Relaxed structures from a DFT study of the etch step (*O)3SiCl + HF(g) → (*O)3SiF + HCl(g) (HF replacing Cl) on α-cristobalite SiO2(101) with 4.9 Cl per nm²

They can include metastable forms, forms that only their symmetry keeps from distorting, and reference structures, such as a clean host or a free molecule. Many lattices were held, and may come from another functional. Learned potentials proposed many of the starting structures, and made any amorphous part.

A slab (8 Cl, 1 F, 9 H, 56 O and 32 Si atoms), relaxed in r2SCAN+rVV10 with the first 40 atoms held:
106
Lattice="12.8567 0 0 -2.0524 12.6918 0 0 0 25" pbc="T T F"
H 7.08 2.814 6
H 3.353 5.987 6
H -0.375 9.16 6
H 8.755 12.333 6
H 1.73 0.184 6.474
H 10.859 3.357 6.474
H 7.132 6.53 6.474
H 3.405 9.703 6.474
O 5.86 1.102 7.332
O 2.133 4.275 7.332
O 11.262 7.448 7.332
O 7.535 10.621 7.332
Si 6.589 2.542 7.355
Si 2.862 5.715 7.355
Si -0.866 8.888 7.355
Si 8.264 12.061 7.355
Si 2.254 0.295 7.843
O 9.267 0.518 7.774
Si 11.383 3.467 7.843
O 5.539 3.691 7.774
Si 7.656 6.64 7.843
O 1.812 6.864 7.774
Si 3.929 9.813 7.843
O 10.941 10.037 7.774
O 0 2.816 7.898
O 9.129 5.989 7.898
O 5.402 9.162 7.898
O 1.675 12.335 7.898
Si 5.232 0.017 8.345
O 2.383 1.84 8.29
Si 1.505 3.19 8.345
O 11.512 5.013 8.29
Si 10.634 6.363 8.345
O 7.785 8.186 8.29
Si 6.907 9.536 8.345
O 4.058 11.358 8.29
O 7.806 2.577 8.414
O 4.078 5.75 8.414
O 0.351 8.923 8.414
O 9.481 12.096 8.414
Si 9.105 1.72 8.841
Si 5.376 4.892 8.842
Si 1.649 8.065 8.842
Si 10.779 11.237 8.845
O 10.408 2.676 8.868
O 6.68 5.847 8.868
O 2.953 9.02 8.868
O -0.773 12.193 8.867
O 5.269 0.642 9.84
O 1.533 3.821 9.835
O 10.663 6.995 9.833
O 6.947 10.161 9.837
O 8.908 1.111 10.32
O 5.172 4.28 10.319
O 1.447 7.453 10.32
O 10.581 10.634 10.327
Si 4.756 0.372 11.346
Si 1.04 3.549 11.348
Si 10.166 6.736 11.347
Si 6.445 9.888 11.345
O 0.323 2.104 11.375
O 9.436 5.296 11.383
O 5.702 8.455 11.368
O 1.974 11.625 11.362
O 11.05 0.612 11.795
Si 9.582 1.276 11.781
O 3.718 1.524 11.787
O 7.318 3.774 11.779
Si 5.844 4.434 11.78
O -0.007 4.695 11.792
O 3.586 6.943 11.79
Si 2.113 7.607 11.784
O 9.122 7.886 11.781
O -0.145 10.119 11.809
Si -1.619 10.784 11.798
O 5.396 11.045 11.769
O 9.725 2.831 12.188
O 5.993 5.991 12.185
O 2.265 9.164 12.186
O -1.463 12.338 12.209
Si 12.535 0.97 12.327
Si 8.799 4.144 12.31
Si 5.072 7.307 12.306
Si 1.345 10.481 12.309
O 5.996 0.419 12.386
O 2.297 3.622 12.361
O 11.422 6.795 12.36
O 7.674 9.949 12.385
O 8.611 0.519 12.824
Si 3.572 2.753 12.831
O 4.9 3.667 12.834
Si -0.16 5.925 12.832
O 1.165 6.844 12.837
Si 8.969 9.098 12.85
O 10.291 10.015 12.843
Si 5.253 12.274 12.803
Cl 12.485 1.62 14.234
Cl 8.713 4.742 14.237
Cl 5.012 7.921 14.23
Cl 1.317 11.108 14.23
Cl 3.3 2.085 14.711
Cl -0.441 5.264 14.713
Cl 8.708 8.37 14.707
Cl 5.068 11.585 14.707
F 8.421 11.678 14.751
H 7.498 11.695 14.852

A slab (8 Cl, 1 F, 9 H, 56 O and 32 Si atoms), relaxed in r2SCAN+rVV10 with the first 40 atoms held:
106
Lattice="12.8567 0 0 -2.0524 12.6918 0 0 0 25" pbc="T T F"
H 7.08 2.814 6
H 3.353 5.987 6
H -0.375 9.16 6
H 8.755 12.333 6
H 1.73 0.184 6.474
H 10.859 3.357 6.474
H 7.132 6.53 6.474
H 3.405 9.703 6.474
O 5.86 1.102 7.332
O 2.133 4.275 7.332
O 11.262 7.448 7.332
O 7.535 10.621 7.332
Si 6.589 2.542 7.355
Si 2.862 5.715 7.355
Si -0.866 8.888 7.355
Si 8.264 12.061 7.355
Si 2.254 0.295 7.843
O 9.267 0.518 7.774
Si 11.383 3.467 7.843
O 5.539 3.691 7.774
Si 7.656 6.64 7.843
O 1.812 6.864 7.774
Si 3.929 9.813 7.843
O 10.941 10.037 7.774
O 0 2.816 7.898
O 9.129 5.989 7.898
O 5.402 9.162 7.898
O 1.675 12.335 7.898
Si 5.232 0.017 8.345
O 2.383 1.84 8.29
Si 1.505 3.19 8.345
O 11.512 5.013 8.29
Si 10.634 6.363 8.345
O 7.785 8.186 8.29
Si 6.907 9.536 8.345
O 4.058 11.358 8.29
O 7.806 2.577 8.414
O 4.078 5.75 8.414
O 0.351 8.923 8.414
O 9.481 12.096 8.414
Si 9.103 1.719 8.844
Si 5.377 4.892 8.845
Si 1.649 8.064 8.842
Si 10.779 11.238 8.843
O 10.408 2.674 8.868
O 6.681 5.847 8.867
O 2.953 9.02 8.868
O -0.774 12.194 8.867
O 5.265 0.653 9.832
O 1.535 3.819 9.834
O 10.664 6.989 9.837
O 6.946 10.172 9.831
O 8.898 1.117 10.326
O 5.18 4.294 10.33
O 1.446 7.45 10.318
O 10.588 10.63 10.324
Si 4.757 0.382 11.339
Si 1.042 3.56 11.348
O 5.725 8.431 11.331
Si 6.439 9.879 11.333
O 0.314 2.119 11.392
O 9.461 5.266 11.38
Si 10.172 6.716 11.35
O 1.965 11.638 11.351
O 11.044 0.609 11.786
Si 9.562 1.254 11.795
O 3.719 1.532 11.785
O 7.316 3.789 11.807
Si 5.839 4.442 11.801
O -0.001 4.712 11.78
O 3.587 6.95 11.792
Si 2.115 7.614 11.78
O 9.12 7.86 11.789
O -0.143 10.127 11.829
Si -1.617 10.789 11.795
O 5.37 11.003 11.776
O 9.695 2.802 12.234
O 5.982 5.994 12.226
O 2.271 9.173 12.168
O -1.468 12.344 12.202
Si 12.524 0.972 12.32
Si 8.803 4.14 12.33
Si 5.074 7.321 12.303
Si 1.356 10.491 12.305
O 6.005 0.422 12.362
O 2.296 3.632 12.36
O 11.422 6.796 12.37
O 7.679 9.945 12.365
O 8.626 0.442 12.823
Si 3.566 2.755 12.835
O 4.89 3.67 12.846
Si -0.152 5.932 12.833
O 1.165 6.861 12.84
Si 8.966 9.089 12.832
O 10.279 10.022 12.834
Si 5.237 12.247 12.795
Cl 12.438 1.583 14.243
Cl 8.754 4.809 14.235
Cl 5.012 8.022 14.198
Cl 1.372 11.114 14.229
F 5.001 11.7 14.255
Cl 3.252 2.077 14.703
Cl -0.418 5.248 14.707
Cl 8.7 8.423 14.713
Cl 6.997 2.056 15.483
H 6.644 0.848 15.719

A slab (8 Cl, 1 F, 9 H, 56 O and 32 Si atoms), relaxed in r2SCAN+rVV10 with the first 40 atoms held:
106
Lattice="12.8567 0 0 -2.0524 12.6918 0 0 0 25" pbc="T T F"
H 7.08 2.814 6
H 3.353 5.987 6
H -0.375 9.16 6
H 8.755 12.333 6
H 1.73 0.184 6.474
H 10.859 3.357 6.474
H 7.132 6.53 6.474
H 3.405 9.703 6.474
O 5.86 1.102 7.332
O 2.133 4.275 7.332
O 11.262 7.448 7.332
O 7.535 10.621 7.332
Si 6.589 2.542 7.355
Si 2.862 5.715 7.355
Si -0.866 8.888 7.355
Si 8.264 12.061 7.355
Si 2.254 0.295 7.843
O 9.267 0.518 7.774
Si 11.383 3.467 7.843
O 5.539 3.691 7.774
Si 7.656 6.64 7.843
O 1.812 6.864 7.774
Si 3.929 9.813 7.843
O 10.941 10.037 7.774
O 0 2.816 7.898
O 9.129 5.989 7.898
O 5.402 9.162 7.898
O 1.675 12.335 7.898
Si 5.232 0.017 8.345
O 2.383 1.84 8.29
Si 1.505 3.19 8.345
O 11.512 5.013 8.29
Si 10.634 6.363 8.345
O 7.785 8.186 8.29
Si 6.907 9.536 8.345
O 4.058 11.358 8.29
O 7.806 2.577 8.414
O 4.078 5.75 8.414
O 0.351 8.923 8.414
O 9.481 12.096 8.414
Si 9.103 1.719 8.842
Si 5.376 4.892 8.843
Si 1.649 8.064 8.843
Si 10.78 11.238 8.845
O 10.408 2.674 8.87
O 6.681 5.847 8.868
O 2.952 9.021 8.867
O -0.773 12.194 8.867
O 5.267 0.649 9.832
O 1.544 3.832 9.83
O 10.662 6.992 9.834
O 6.946 10.171 9.83
O 8.903 1.112 10.329
O 5.176 4.282 10.323
O 1.451 7.455 10.322
O 10.585 10.643 10.329
Si 1.068 3.544 11.345
Si 6.469 9.885 11.344
Si 4.811 0.388 11.356
O 0.375 2.086 11.352
O 9.476 5.27 11.389
Si 10.184 6.722 11.352
O 5.736 8.45 11.371
O 2.066 11.627 11.43
O 11.084 0.633 11.768
Si 9.604 1.265 11.775
O 3.76 1.521 11.809
O 7.331 3.78 11.772
Si 5.856 4.44 11.782
O 0.007 4.669 11.808
O 3.607 6.945 11.771
Si 2.13 7.6 11.782
O 9.13 7.854 11.804
O -0.1 10.15 11.761
Si -1.59 10.78 11.791
O 5.413 11.029 11.786
O 9.708 2.807 12.224
O 6.009 5.993 12.19
O 2.279 9.152 12.202
O -1.454 12.328 12.231
O 6.102 0.491 12.33
Si 12.569 0.975 12.316
Si 8.807 4.14 12.319
O 11.453 6.789 12.348
Si 5.088 7.309 12.305
O 7.724 9.957 12.35
Si 1.375 10.48 12.326
O 2.326 3.62 12.355
Si 3.598 2.756 12.843
O 4.922 3.675 12.846
Si -0.139 5.914 12.835
O 1.194 6.82 12.834
Si 8.998 9.092 12.847
O 10.348 9.968 12.828
Si 5.276 12.26 12.819
O 8.713 0.426 12.85
H 7.843 12.247 14.054
Cl 12.509 1.679 14.204
Cl 8.712 4.759 14.238
Cl 5.005 7.927 14.225
Cl 1.273 11.067 14.256
F 8.544 11.794 14.471
Cl 3.317 2.091 14.721
Cl -0.435 5.279 14.721
Cl 8.709 8.41 14.715
Cl 4.974 11.617 14.701

A slab (8 Cl, 1 F, 9 H, 56 O and 32 Si atoms), relaxed in r2SCAN+rVV10 with the first 40 atoms held:
106
Lattice="12.8567 0 0 -2.0524 12.6918 0 0 0 25" pbc="T T F"
H 7.08 2.814 6
H 3.353 5.987 6
H -0.375 9.16 6
H 8.755 12.333 6
H 1.73 0.184 6.474
H 10.859 3.357 6.474
H 7.132 6.53 6.474
H 3.405 9.703 6.474
O 5.86 1.102 7.332
O 2.133 4.275 7.332
O 11.262 7.448 7.332
O 7.535 10.621 7.332
Si 6.589 2.542 7.355
Si 2.862 5.715 7.355
Si -0.866 8.888 7.355
Si 8.264 12.061 7.355
Si 2.254 0.295 7.843
O 9.267 0.518 7.774
Si 11.383 3.467 7.843
O 5.539 3.691 7.774
Si 7.656 6.64 7.843
O 1.812 6.864 7.774
Si 3.929 9.813 7.843
O 10.941 10.037 7.774
O 0 2.816 7.898
O 9.129 5.989 7.898
O 5.402 9.162 7.898
O 1.675 12.335 7.898
Si 5.232 0.017 8.345
O 2.383 1.84 8.29
Si 1.505 3.19 8.345
O 11.512 5.013 8.29
Si 10.634 6.363 8.345
O 7.785 8.186 8.29
Si 6.907 9.536 8.345
O 4.058 11.358 8.29
O 7.806 2.577 8.414
O 4.078 5.75 8.414
O 0.351 8.923 8.414
O 9.481 12.096 8.414
Si 9.104 1.72 8.842
Si 5.377 4.891 8.845
Si 1.649 8.064 8.842
Si 10.779 11.238 8.842
O 10.409 2.674 8.868
O 6.68 5.849 8.867
O 2.953 9.021 8.868
O -0.774 12.193 8.868
O 5.262 0.649 9.833
O 1.543 3.819 9.835
O 10.667 6.991 9.836
O 6.938 10.17 9.835
O 8.904 1.116 10.324
O 5.184 4.284 10.326
O 1.451 7.455 10.322
O 10.579 10.628 10.321
Si 4.772 0.381 11.345
Si 1.055 3.554 11.35
Si 6.454 9.883 11.347
O 0.336 2.11 11.386
O 9.465 5.266 11.375
Si 10.18 6.712 11.35
O 5.733 8.441 11.364
O 1.994 11.633 11.383
O 11.062 0.61 11.768
Si 9.585 1.263 11.783
O 3.734 1.529 11.794
O 7.33 3.779 11.791
Si 5.855 4.435 11.791
O 0.008 4.701 11.785
O 3.599 6.948 11.783
Si 2.125 7.609 11.783
O 9.13 7.856 11.797
O -0.13 10.119 11.782
Si -1.605 10.78 11.783
O 5.391 11.009 11.809
O 9.72 2.809 12.219
O 6.003 5.991 12.199
O 2.277 9.166 12.187
O -1.454 12.334 12.195
O 6.038 0.439 12.347
Si 12.542 0.964 12.31
Si 8.812 4.137 12.327
Si 5.084 7.306 12.306
Si 1.354 10.48 12.308
O 2.306 3.624 12.367
O 11.434 6.79 12.365
O 7.707 9.955 12.361
O 8.657 0.456 12.824
Si 3.585 2.757 12.839
O 4.9 3.681 12.841
Si -0.143 5.925 12.833
O 1.178 6.849 12.839
Si 8.986 9.089 12.834
O 10.308 10.01 12.835
Si 5.262 12.269 12.81
Cl 12.45 1.572 14.234
Cl 8.76 4.797 14.23
Cl 5.009 7.945 14.222
Cl 1.279 11.087 14.235
Cl 3.293 2.076 14.711
Cl -0.411 5.247 14.709
Cl 8.707 8.437 14.718
Cl 4.965 11.641 14.722
F 6.867 2.154 14.776
H 6.775 1.301 15.129

A slab (8 Cl, 1 F, 9 H, 56 O and 32 Si atoms), relaxed in r2SCAN+rVV10 with the first 40 atoms held:
106
Lattice="12.8567 0 0 -2.0524 12.6918 0 0 0 25" pbc="T T F"
H 7.08 2.814 6
H 3.353 5.987 6
H -0.375 9.16 6
H 8.755 12.333 6
H 1.73 0.184 6.474
H 10.859 3.357 6.474
H 7.132 6.53 6.474
H 3.405 9.703 6.474
O 5.86 1.102 7.332
O 2.133 4.275 7.332
O 11.262 7.448 7.332
O 7.535 10.621 7.332
Si 6.589 2.542 7.355
Si 2.862 5.715 7.355
Si -0.866 8.888 7.355
Si 8.264 12.061 7.355
Si 2.254 0.295 7.843
O 9.267 0.518 7.774
Si 11.383 3.467 7.843
O 5.539 3.691 7.774
Si 7.656 6.64 7.843
O 1.812 6.864 7.774
Si 3.929 9.813 7.843
O 10.941 10.037 7.774
O 0 2.816 7.898
O 9.129 5.989 7.898
O 5.402 9.162 7.898
O 1.675 12.335 7.898
Si 5.232 0.017 8.345
O 2.383 1.84 8.29
Si 1.505 3.19 8.345
O 11.512 5.013 8.29
Si 10.634 6.363 8.345
O 7.785 8.186 8.29
Si 6.907 9.536 8.345
O 4.058 11.358 8.29
O 7.806 2.577 8.414
O 4.078 5.75 8.414
O 0.351 8.923 8.414
O 9.481 12.096 8.414
Si 9.104 1.719 8.843
Si 5.376 4.891 8.842
Si 1.65 8.065 8.844
Si 10.778 11.238 8.841
O 10.408 2.674 8.868
O 6.68 5.847 8.867
O 2.952 9.024 8.868
O -0.773 12.192 8.868
O 5.265 0.645 9.836
O 1.536 3.819 9.835
O 10.667 6.991 9.835
O 6.945 10.169 9.833
O 8.904 1.109 10.322
O 5.174 4.278 10.319
O 1.459 7.467 10.329
O 10.574 10.629 10.32
Si 4.775 0.389 11.35
Si 1.043 3.557 11.349
Si 10.173 6.726 11.349
Si 6.447 9.899 11.345
O 0.323 2.112 11.387
O 9.444 5.287 11.384
O 5.717 8.461 11.366
O 1.992 11.639 11.392
O 11.05 0.605 11.785
Si 9.575 1.266 11.785
O 3.728 1.535 11.786
O 7.321 3.772 11.781
Si 5.849 4.439 11.78
O -0.01 4.698 11.785
O 3.599 6.958 11.803
Si 2.121 7.606 11.799
O 9.128 7.878 11.781
O -0.141 10.125 11.784
Si -1.618 10.787 11.782
O 5.402 11.051 11.78
O 9.725 2.821 12.191
O 6.004 5.996 12.174
O 2.26 9.166 12.217
O -1.457 12.34 12.191
Si 12.533 0.967 12.315
Si 8.803 4.137 12.312
Si 5.091 7.316 12.313
Si 1.343 10.482 12.297
O 6.027 0.45 12.366
O 2.298 3.628 12.363
O 11.423 6.793 12.368
O 7.694 9.963 12.369
O 8.629 0.501 12.84
Si 3.577 2.763 12.832
O 4.901 3.68 12.838
Si -0.157 5.921 12.838
O 1.166 6.836 12.833
Si 8.976 9.098 12.834
O 10.296 10.025 12.838
Si 5.254 12.273 12.83
Cl 12.455 1.567 14.241
Cl 8.72 4.744 14.236
Cl 5.06 7.928 14.231
Cl 1.25 11.115 14.237
Cl 3.298 2.079 14.705
Cl -0.437 5.243 14.709
Cl 8.718 8.419 14.71
Cl 4.969 11.59 14.704
H 1.805 9.146 15.199
F 2.031 8.291 15.481

A slab (7 Cl, 1 F, 8 H, 56 O and 32 Si atoms), relaxed in r2SCAN+rVV10 with the first 40 atoms held:
104
Lattice="12.8567 0 0 -2.0524 12.6918 0 0 0 25" pbc="T T F"
H 7.08 2.814 6
H 3.353 5.987 6
H -0.375 9.16 6
H 8.755 12.333 6
H 1.73 0.184 6.474
H 10.859 3.357 6.474
H 7.132 6.53 6.474
H 3.405 9.703 6.474
O 5.86 1.102 7.332
O 2.133 4.275 7.332
O 11.262 7.448 7.332
O 7.535 10.621 7.332
Si 6.589 2.542 7.355
Si 2.862 5.715 7.355
Si -0.866 8.888 7.355
Si 8.264 12.061 7.355
Si 2.254 0.295 7.843
O 9.267 0.518 7.774
Si 11.383 3.467 7.843
O 5.539 3.691 7.774
Si 7.656 6.64 7.843
O 1.812 6.864 7.774
Si 3.929 9.813 7.843
O 10.941 10.037 7.774
O 0 2.816 7.898
O 9.129 5.989 7.898
O 5.402 9.162 7.898
O 1.675 12.335 7.898
Si 5.232 0.017 8.345
O 2.383 1.84 8.29
Si 1.505 3.19 8.345
O 11.512 5.013 8.29
Si 10.634 6.363 8.345
O 7.785 8.186 8.29
Si 6.907 9.536 8.345
O 4.058 11.358 8.29
O 7.806 2.577 8.414
O 4.078 5.75 8.414
O 0.351 8.923 8.414
O 9.481 12.096 8.414
Si 9.103 1.718 8.844
Si 5.377 4.893 8.843
Si 1.649 8.065 8.842
Si 10.779 11.238 8.843
O 10.408 2.674 8.868
O 6.681 5.848 8.868
O 2.954 9.02 8.868
O -0.774 12.194 8.867
O 5.266 0.653 9.833
O 1.536 3.819 9.835
O 10.666 6.988 9.837
O 6.948 10.173 9.831
O 8.899 1.112 10.325
O 5.174 4.294 10.327
O 1.447 7.451 10.318
O 10.588 10.631 10.324
Si 4.761 0.384 11.341
Si 1.041 3.56 11.348
O 5.723 8.443 11.339
Si 6.443 9.888 11.336
O 0.309 2.121 11.389
O 9.457 5.28 11.397
Si 10.175 6.725 11.351
O 1.971 11.64 11.356
O 11.04 0.607 11.793
Si 9.562 1.259 11.792
O 3.72 1.534 11.782
O 7.316 3.79 11.792
Si 5.84 4.447 11.792
O 0 4.714 11.781
O 3.59 6.953 11.788
Si 2.117 7.616 11.78
O 9.126 7.873 11.784
O -0.139 10.13 11.823
Si -1.613 10.791 11.794
O 5.383 11.023 11.774
O 9.703 2.811 12.214
O 5.985 5.999 12.216
O 2.271 9.175 12.166
O -1.465 12.348 12.198
Si 12.524 0.973 12.319
Si 8.8 4.14 12.326
Si 5.075 7.325 12.303
Si 1.358 10.493 12.308
O 6.008 0.433 12.366
O 2.295 3.628 12.364
O 11.428 6.804 12.367
O 7.683 9.953 12.368
O 8.616 0.476 12.835
Si 3.57 2.757 12.832
O 4.894 3.674 12.841
Si -0.15 5.936 12.833
O 1.17 6.861 12.84
Si 8.97 9.096 12.832
O 10.283 10.03 12.837
Si 5.238 12.256 12.805
Cl 12.449 1.585 14.242
Cl 8.721 4.754 14.248
Cl 5.009 8.014 14.201
Cl 1.367 11.109 14.232
F 5.012 11.711 14.26
Cl 3.287 2.083 14.707
Cl -0.425 5.255 14.706
Cl 8.709 8.417 14.709
